Relaxed structures from a DFT study of P(NMe2)3 adsorbed on bare Cu(111)

They can include metastable forms and reference structures, such as a clean host or a free molecule. Learned potentials proposed many of the starting structures, and made any amorphous part.

A slab (C6Cu64H18N3P), relaxed in r2SCAN+rVV10 with the first 32 atoms held:
92
Lattice="10.07 0 0 -5.035 8.7209 0 0 0 27" pbc="T T F"
Cu 0 1.454 5
Cu 2.518 1.454 5
Cu 5.035 1.454 5
Cu 7.553 1.454 5
Cu -1.259 3.634 5
Cu 1.259 3.634 5
Cu 3.776 3.634 5
Cu 6.294 3.634 5
Cu -2.518 5.814 5
Cu 0 5.814 5
Cu 2.518 5.814 5
Cu 5.035 5.814 5
Cu -3.776 7.994 5
Cu -1.259 7.994 5
Cu 1.259 7.994 5
Cu 3.776 7.994 5
Cu 1.259 0.727 7.056
Cu 3.776 0.727 7.056
Cu 6.294 0.727 7.056
Cu 8.811 0.727 7.056
Cu 0 2.907 7.056
Cu 2.518 2.907 7.056
Cu 5.035 2.907 7.056
Cu 7.553 2.907 7.056
Cu -1.259 5.087 7.056
Cu 1.259 5.087 7.056
Cu 3.776 5.087 7.056
Cu 6.294 5.087 7.056
Cu -2.518 7.267 7.056
Cu 0 7.267 7.056
Cu 2.518 7.267 7.056
Cu 5.035 7.267 7.056
Cu 2.48 0.019 9.088
Cu 4.999 0.017 9.097
Cu 7.512 0.017 9.092
Cu 10.033 0.023 9.087
Cu 1.216 2.205 9.091
Cu 3.738 2.197 9.088
Cu 6.26 2.2 9.091
Cu 8.774 2.201 9.091
Cu -0.037 4.409 9.135
Cu 2.477 4.38 9.09
Cu 4.996 4.384 9.088
Cu 7.518 4.384 9.092
Cu -1.273 6.546 9.136
Cu 1.196 6.554 9.138
Cu 3.737 6.564 9.086
Cu 6.263 6.564 9.086
Cu -0.049 1.477 11.129
Cu 2.465 1.484 11.111
Cu 4.988 1.49 11.119
Cu 7.501 1.478 11.129
Cu -1.31 3.648 11.101
Cu 1.215 3.65 11.125
Cu 3.732 3.654 11.113
Cu 6.235 3.656 11.112
Cu -2.579 5.843 11.116
Cu 2.482 5.837 11.095
Cu 4.996 5.843 11.106
Cu -3.833 8.023 11.117
Cu -1.314 8.031 11.101
Cu 1.216 8.033 11.131
Cu 3.731 8.03 11.114
Cu -0.053 5.837 11.448
H -1.971 4.099 13.117
H 3.241 5.41 13.205
H -1.66 7.956 13.327
H 1.886 3.45 13.583
P 0.09 5.971 13.738
H 4.307 0.667 13.798
H 2.723 6.988 13.825
C 2.804 5.933 14.08
C -1.021 8.379 14.111
C -1.951 4.141 14.212
N 0.142 7.545 14.339
C 1.607 3.913 14.547
H 7.088 4.298 14.546
N 1.521 5.364 14.451
H -1.605 3.164 14.578
N -1.11 5.228 14.655
H 0.659 3.487 14.87
H 3.514 5.819 14.908
H 6.626 0.178 15.043
H -1.635 8.451 15.022
H 2.378 3.655 15.278
C 0.984 8.06 15.407
H 1.639 7.288 15.801
C -1.093 5.377 16.1
H 0.359 8.43 16.23
H -0.519 6.254 16.388
H -2.119 5.493 16.465
H -0.654 4.5 16.595

A slab (C6Cu64H18N3P), relaxed in r2SCAN+rVV10 with the first 32 atoms held:
92
Lattice="10.07 0 0 -5.035 8.7209 0 0 0 27" pbc="T T F"
Cu 0 1.454 5
Cu 2.518 1.454 5
Cu 5.035 1.454 5
Cu 7.553 1.454 5
Cu -1.259 3.634 5
Cu 1.259 3.634 5
Cu 3.776 3.634 5
Cu 6.294 3.634 5
Cu -2.518 5.814 5
Cu 0 5.814 5
Cu 2.518 5.814 5
Cu 5.035 5.814 5
Cu -3.776 7.994 5
Cu -1.259 7.994 5
Cu 1.259 7.994 5
Cu 3.776 7.994 5
Cu 1.259 0.727 7.056
Cu 3.776 0.727 7.056
Cu 6.294 0.727 7.056
Cu 8.811 0.727 7.056
Cu 0 2.907 7.056
Cu 2.518 2.907 7.056
Cu 5.035 2.907 7.056
Cu 7.553 2.907 7.056
Cu -1.259 5.087 7.056
Cu 1.259 5.087 7.056
Cu 3.776 5.087 7.056
Cu 6.294 5.087 7.056
Cu -2.518 7.267 7.056
Cu 0 7.267 7.056
Cu 2.518 7.267 7.056
Cu 5.035 7.267 7.056
Cu 2.481 0.022 9.075
Cu 4.997 0.024 9.086
Cu 7.515 0.024 9.095
Cu 10.033 0.023 9.087
Cu 1.22 2.223 9.119
Cu 3.742 2.223 9.117
Cu 6.259 2.205 9.093
Cu 8.772 2.204 9.092
Cu -0.018 4.372 9.126
Cu 4.975 4.368 9.127
Cu 7.514 4.383 9.087
Cu -1.298 6.56 9.078
Cu 1.223 6.561 9.085
Cu 3.74 6.561 9.085
Cu 6.257 6.558 9.083
Cu 2.482 4.362 9.16
Cu -0.064 1.468 11.111
Cu 2.467 1.462 11.076
Cu 5.006 1.471 11.11
Cu 7.507 1.481 11.139
Cu -1.325 3.66 11.121
Cu 6.265 3.658 11.129
Cu -2.564 5.846 11.118
Cu -0.062 5.862 11.094
Cu 2.476 5.88 11.096
Cu 4.992 5.859 11.094
Cu -3.828 8.021 11.104
Cu -1.303 8.017 11.104
Cu 1.212 8.03 11.124
Cu 3.727 8.035 11.128
Cu 1.181 3.655 11.276
Cu 3.748 3.662 11.317
H 5.198 5.546 13.22
H 2.143 0.9 13.358
P 3.215 3.557 13.479
H 1.722 5.87 13.546
H 3.716 0.185 13.629
N 1.454 3.76 13.583
H 0.05 5.311 13.621
H 0.558 1.841 13.762
H 5.521 1.569 13.933
C 1.063 5.123 13.992
C 2.958 0.838 14.082
C 4.81 5.694 14.234
C 0.591 2.795 14.283
H -0.425 3.195 14.262
H 4.388 6.705 14.295
N 3.523 2.143 14.402
N 3.831 4.681 14.556
C 4.932 1.981 14.769
H 5.665 5.624 14.919
H 2.577 0.357 14.991
H 5.375 2.928 15.069
H 1.072 5.237 15.083
H 0.895 2.638 15.326
H 4.991 1.282 15.607
C 3.485 4.648 15.966
H 2.728 3.89 16.157
H 3.105 5.625 16.285
H 4.365 4.41 16.578

A slab (C6Cu64H18N3P), relaxed in r2SCAN+rVV10 with the first 32 atoms held:
92
Lattice="10.07 0 0 -5.035 8.7209 0 0 0 27" pbc="T T F"
Cu 0 1.454 5
Cu 2.518 1.454 5
Cu 5.035 1.454 5
Cu 7.553 1.454 5
Cu -1.259 3.634 5
Cu 1.259 3.634 5
Cu 3.776 3.634 5
Cu 6.294 3.634 5
Cu -2.518 5.814 5
Cu 0 5.814 5
Cu 2.518 5.814 5
Cu 5.035 5.814 5
Cu -3.776 7.994 5
Cu -1.259 7.994 5
Cu 1.259 7.994 5
Cu 3.776 7.994 5
Cu 1.259 0.727 7.056
Cu 3.776 0.727 7.056
Cu 6.294 0.727 7.056
Cu 8.811 0.727 7.056
Cu 0 2.907 7.056
Cu 2.518 2.907 7.056
Cu 5.035 2.907 7.056
Cu 7.553 2.907 7.056
Cu -1.259 5.087 7.056
Cu 1.259 5.087 7.056
Cu 3.776 5.087 7.056
Cu 6.294 5.087 7.056
Cu -2.518 7.267 7.056
Cu 0 7.267 7.056
Cu 2.518 7.267 7.056
Cu 5.035 7.267 7.056
Cu 2.48 0.019 9.092
Cu 4.996 0.019 9.09
Cu 7.515 0.017 9.088
Cu 10.035 0.021 9.087
Cu 1.219 2.206 9.091
Cu 3.737 2.2 9.09
Cu 6.258 2.203 9.09
Cu 8.776 2.201 9.085
Cu -0.033 4.408 9.132
Cu 2.48 4.382 9.093
Cu 4.997 4.384 9.094
Cu 7.515 4.387 9.09
Cu -1.272 6.546 9.142
Cu 1.196 6.55 9.137
Cu 3.736 6.562 9.089
Cu 6.262 6.564 9.09
Cu -0.046 1.477 11.114
Cu 2.469 1.484 11.123
Cu 4.989 1.492 11.115
Cu 7.502 1.476 11.118
Cu -1.315 3.653 11.082
Cu 1.225 3.651 11.123
Cu 3.735 3.656 11.126
Cu 6.242 3.66 11.12
Cu -2.579 5.843 11.125
Cu 2.481 5.835 11.102
Cu 4.992 5.843 11.12
Cu -3.828 8.023 11.126
Cu -1.311 8.033 11.105
Cu 1.214 8.031 11.109
Cu 3.733 8.027 11.113
Cu -0.053 5.829 11.456
H 2.331 6.463 13.199
H -0.536 8.234 13.176
H -0.957 2.281 13.419
H 7.156 3.574 13.469
P -0.2 5.549 13.746
H 0.563 2.892 14.088
H 3.325 5.284 14.074
C -0.513 2.863 14.244
H -2.924 5.197 14.182
C 2.464 5.956 14.162
C -0.943 8.144 14.19
H -1.922 8.636 14.202
N -1.073 4.202 14.297
C 7.545 4.191 14.296
N 1.267 5.224 14.525
N -1.063 6.751 14.568
H 2.698 6.734 14.903
H -0.264 8.689 14.86
H -0.729 2.332 15.18
H 7.177 3.76 15.236
C 1.348 4.723 15.889
H 2.17 4.001 15.964
C -1.421 6.612 15.972
H -2.396 7.08 16.146
H 0.425 4.227 16.177
H -1.486 5.564 16.253
H 1.547 5.536 16.599
H -0.687 7.106 16.622

A slab (C6Cu64H18N3P), relaxed in r2SCAN+rVV10 with the first 32 atoms held:
92
Lattice="10.07 0 0 -5.035 8.7209 0 0 0 27" pbc="T T F"
Cu 0 1.454 5
Cu 2.518 1.454 5
Cu 5.035 1.454 5
Cu 7.553 1.454 5
Cu -1.259 3.634 5
Cu 1.259 3.634 5
Cu 3.776 3.634 5
Cu 6.294 3.634 5
Cu -2.518 5.814 5
Cu 0 5.814 5
Cu 2.518 5.814 5
Cu 5.035 5.814 5
Cu -3.776 7.994 5
Cu -1.259 7.994 5
Cu 1.259 7.994 5
Cu 3.776 7.994 5
Cu 1.259 0.727 7.056
Cu 3.776 0.727 7.056
Cu 6.294 0.727 7.056
Cu 8.811 0.727 7.056
Cu 0 2.907 7.056
Cu 2.518 2.907 7.056
Cu 5.035 2.907 7.056
Cu 7.553 2.907 7.056
Cu -1.259 5.087 7.056
Cu 1.259 5.087 7.056
Cu 3.776 5.087 7.056
Cu 6.294 5.087 7.056
Cu -2.518 7.267 7.056
Cu 0 7.267 7.056
Cu 2.518 7.267 7.056
Cu 5.035 7.267 7.056
Cu 2.477 0.018 9.089
Cu 4.996 0.022 9.089
Cu 7.517 0.021 9.088
Cu 10.034 0.049 9.141
Cu 1.196 2.194 9.133
Cu 3.737 2.203 9.085
Cu 6.263 2.203 9.085
Cu 8.798 2.188 9.141
Cu -0.037 4.381 9.093
Cu 2.478 4.378 9.089
Cu 4.995 4.384 9.085
Cu 7.517 4.38 9.089
Cu -1.297 6.558 9.092
Cu 1.22 6.562 9.094
Cu 3.74 6.564 9.09
Cu 6.254 6.566 9.094
Cu 2.482 1.475 11.086
Cu 4.992 1.482 11.112
Cu 7.492 1.473 11.108
Cu -1.304 3.681 11.109
Cu 1.208 3.676 11.117
Cu 3.73 3.664 11.115
Cu 6.237 3.664 11.104
Cu -2.567 5.845 11.127
Cu -0.049 5.847 11.134
Cu 2.466 5.841 11.117
Cu 4.988 5.836 11.119
Cu -3.815 8.011 11.13
Cu -1.302 8.013 11.114
Cu 1.202 8.019 11.123
Cu 3.719 8.016 11.1
Cu -0.041 1.485 11.459
H 7.903 2.816 13.153
H 3.431 8.257 13.226
H 3.485 1.139 13.352
H 2.887 3.415 13.445
P 0.208 1.506 13.757
H 4.143 6.863 14.057
H -2.572 8.613 14.087
C 2.843 0.903 14.219
C 8.09 3.099 14.195
C 3.877 7.919 14.169
N 1.76 1.864 14.345
C 2.249 3.232 14.327
H 1.426 3.943 14.299
H -2.095 4.186 14.267
N -5.026 8.716 14.5
N -0.649 2.696 14.598
H 7.317 2.62 14.813
H 3.099 8.01 14.941
H 3.475 0.94 15.115
H 2.856 3.414 15.222
H -4.225 7.388 15.904
C -4.567 8.427 15.852
C -0.42 2.941 16.015
H 1.29 0.358 16.134
H -0.515 4.013 16.219
H 0.577 2.619 16.306
H -1.158 2.413 16.634
H 4.691 8.551 16.582

A slab (C6Cu64H18N3P), relaxed in rev-vdW-DF2 with the first 32 atoms held:
92
Lattice="10.204 0 0 -5.102 8.8369 0 0 0 27.3591" pbc="T T F"
Cu 0 1.473 5.066
Cu 2.551 1.473 5.066
Cu 5.102 1.473 5.066
Cu 7.653 1.473 5.066
Cu -1.276 3.682 5.066
Cu 1.276 3.682 5.066
Cu 3.826 3.682 5.066
Cu 6.378 3.682 5.066
Cu -2.551 5.891 5.066
Cu 0 5.891 5.066
Cu 2.551 5.891 5.066
Cu 5.102 5.891 5.066
Cu -3.826 8.1 5.066
Cu -1.276 8.1 5.066
Cu 1.276 8.1 5.066
Cu 3.826 8.1 5.066
Cu 1.276 0.737 7.15
Cu 3.826 0.737 7.15
Cu 6.378 0.737 7.15
Cu 8.928 0.737 7.15
Cu 0 2.946 7.15
Cu 2.551 2.946 7.15
Cu 5.102 2.946 7.15
Cu 7.653 2.946 7.15
Cu -1.276 5.155 7.15
Cu 1.276 5.155 7.15
Cu 3.826 5.155 7.15
Cu 6.378 5.155 7.15
Cu -2.551 7.364 7.15
Cu 0 7.364 7.15
Cu 2.552 7.364 7.15
Cu 5.102 7.364 7.15
Cu 2.515 0.017 9.206
Cu 5.069 0.015 9.213
Cu 7.616 0.015 9.211
Cu 10.169 0.021 9.209
Cu 1.235 2.232 9.209
Cu 3.791 2.224 9.207
Cu 6.346 2.227 9.21
Cu 8.895 2.227 9.209
Cu 2.513 4.436 9.207
Cu 5.066 4.44 9.206
Cu 7.621 4.44 9.209
Cu 3.79 6.65 9.204
Cu 6.349 6.65 9.205
Cu -0.034 4.467 9.255
Cu -1.286 6.63 9.255
Cu 1.213 6.639 9.257
Cu -1.32 3.695 11.245
Cu 2.516 5.91 11.236
Cu -1.324 8.131 11.242
Cu -0.044 1.493 11.279
Cu 2.504 1.499 11.262
Cu 5.061 1.504 11.267
Cu 7.608 1.494 11.279
Cu 1.236 3.696 11.27
Cu 3.786 3.699 11.261
Cu 6.324 3.701 11.259
Cu -2.605 5.917 11.262
Cu 5.067 5.917 11.255
Cu -3.875 8.126 11.27
Cu 1.239 8.133 11.277
Cu 3.786 8.13 11.267
Cu -0.049 5.912 11.638
H -1.972 4.182 13.328
H 3.227 5.363 13.401
H -1.566 8.099 13.536
H 1.777 3.425 13.825
H 4.531 0.662 14.018
P 0.095 6.033 13.972
H 2.774 6.964 14.047
C 2.821 5.896 14.293
C -0.919 8.5 14.336
C -1.997 4.245 14.429
N 0.2 7.61 14.591
H 7.161 4.438 14.724
N 1.52 5.373 14.686
H -1.694 3.257 14.83
C 1.548 3.917 14.797
N -1.137 5.316 14.89
H 3.546 5.75 15.115
H 0.59 3.531 15.163
H -1.55 8.613 15.242
H 6.803 0.078 15.311
H 2.339 3.634 15.512
C 1.06 8.087 15.666
H 1.691 7.282 16.055
C -1.159 5.491 16.336
H 0.444 8.474 16.5
H -0.562 6.36 16.63
H -2.199 5.649 16.671
H -0.762 4.603 16.864

A slab (C6Cu64H18N3P), relaxed in vdW-DF2 with the first 32 atoms held:
92
Lattice="10.6168 0 0 -5.3084 9.1944 0 0 0 28.4661" pbc="T T F"
Cu 0 1.533 5.271
Cu 2.655 1.533 5.271
Cu 5.308 1.533 5.271
Cu 7.963 1.533 5.271
Cu -1.327 3.831 5.271
Cu 1.327 3.831 5.271
Cu 3.981 3.831 5.271
Cu 6.636 3.831 5.271
Cu -2.655 6.13 5.271
Cu 0 6.13 5.271
Cu 2.655 6.13 5.271
Cu 5.308 6.13 5.271
Cu -3.981 8.428 5.271
Cu -1.327 8.428 5.271
Cu 1.327 8.428 5.271
Cu 3.981 8.428 5.271
Cu 1.327 0.766 7.439
Cu 3.981 0.766 7.439
Cu 6.636 0.766 7.439
Cu 9.289 0.766 7.439
Cu 0 3.065 7.439
Cu 2.655 3.065 7.439
Cu 5.308 3.065 7.439
Cu 7.963 3.065 7.439
Cu -1.327 5.363 7.439
Cu 1.327 5.363 7.439
Cu 3.981 5.363 7.439
Cu 6.636 5.363 7.439
Cu -2.655 7.662 7.439
Cu 0 7.662 7.439
Cu 2.655 7.662 7.439
Cu 5.308 7.662 7.439
Cu 2.626 0.013 9.575
Cu 5.287 0.01 9.58
Cu 7.936 0.01 9.58
Cu 10.592 0.016 9.58
Cu 1.297 2.316 9.58
Cu 3.955 2.309 9.579
Cu 6.612 2.313 9.581
Cu 9.267 2.31 9.578
Cu -0.022 4.646 9.629
Cu 2.625 4.61 9.576
Cu 5.282 4.613 9.578
Cu 7.941 4.614 9.579
Cu -1.328 6.889 9.624
Cu 1.269 6.9 9.631
Cu 3.956 6.913 9.575
Cu 6.615 6.914 9.576
Cu -0.025 1.545 11.743
Cu 2.626 1.549 11.73
Cu 7.936 1.544 11.741
Cu 5.284 1.552 11.735
Cu -1.351 3.842 11.692
Cu 1.304 3.843 11.729
Cu 3.958 3.84 11.726
Cu 6.601 3.843 11.728
Cu -2.685 6.145 11.72
Cu 2.629 6.139 11.69
Cu 5.289 6.146 11.725
Cu -4.011 8.444 11.733
Cu -1.353 8.443 11.687
Cu 1.305 8.447 11.732
Cu 3.958 8.448 11.731
Cu -0.03 6.141 12.29
H -1.721 4.192 14.031
H 3.302 5.88 14.149
H -1.549 8.311 14.172
H 2.031 3.746 14.571
H 4.615 0.509 14.846
P 0.115 6.229 14.768
H 2.728 7.387 14.878
C -1.811 4.221 15.116
C 2.88 6.325 15.062
C -1.034 8.685 15.058
H 7.742 4.302 15.364
N 0.112 7.822 15.398
H -1.432 3.267 15.513
C 1.787 4.197 15.545
N 1.616 5.666 15.463
N -1.075 5.373 15.659
H 0.886 3.724 15.931
H 3.616 6.206 15.864
H -1.761 8.719 15.883
H 2.611 3.984 16.232
H 6.695 0.025 16.347
C 0.831 8.306 16.594
H 1.524 7.557 16.964
C -1.15 5.46 17.13
H -2.201 5.465 17.437
H 0.123 8.551 17.398
H -0.682 6.373 17.487
H -0.657 4.606 17.615

The free adsorbate (C6H18N3P), relaxed in rev-vdW-DF2:
28
C6H18N3P
P -0.354 0.66 -0.509
C 1.565 0.284 -2.379
N 1.212 0.152 -0.976
C 2.034 -0.801 -0.25
H 1.483 -0.678 -2.924
H 2.605 0.64 -2.485
H 0.897 1.011 -2.861
H 3.099 -0.511 -0.311
H 1.943 -1.826 -0.661
H 1.741 -0.816 0.807
C 1.05 1.97 1.395
N 0.014 0.962 1.177
C -1.155 1.254 2.005
H 0.704 2.997 1.156
H 1.349 1.955 2.456
H 1.931 1.754 0.78
H -1.934 0.498 1.85
H -0.858 1.241 3.066
H -1.593 2.251 1.789
C -2.355 -0.982 -1.295
N -1.38 -0.687 -0.26
C -1.086 -1.813 0.609
H -2.517 -0.09 -1.916
H -2.029 -1.81 -1.955
H -3.321 -1.275 -0.846
H -0.653 -2.667 0.052
H -0.38 -1.505 1.39
H -2.011 -2.169 1.099

The free adsorbate (C6H18N3P), relaxed in vdW-DF2:
28
C6H18N3P
P -0.358 0.681 -0.494
C 1.554 0.269 -2.406
N 1.227 0.167 -0.976
C 2.044 -0.83 -0.264
H 1.415 -0.687 -2.934
H 2.6 0.57 -2.533
H 0.919 1.018 -2.879
H 3.107 -0.576 -0.358
H 1.905 -1.842 -0.672
H 1.784 -0.838 0.792
C 1.061 2.018 1.433
N 0.016 0.989 1.218
C -1.17 1.296 2.052
H 0.719 3.03 1.162
H 1.331 2.026 2.492
H 1.948 1.788 0.848
H -1.934 0.534 1.923
H -0.866 1.316 3.101
H -1.614 2.276 1.809
C -2.35 -0.998 -1.328
N -1.401 -0.684 -0.248
C -1.087 -1.845 0.602
H -2.544 -0.104 -1.921
H -1.973 -1.785 -1.998
H -3.299 -1.346 -0.905
H -0.624 -2.661 0.027
H -0.409 -1.548 1.4
H -2.006 -2.234 1.054
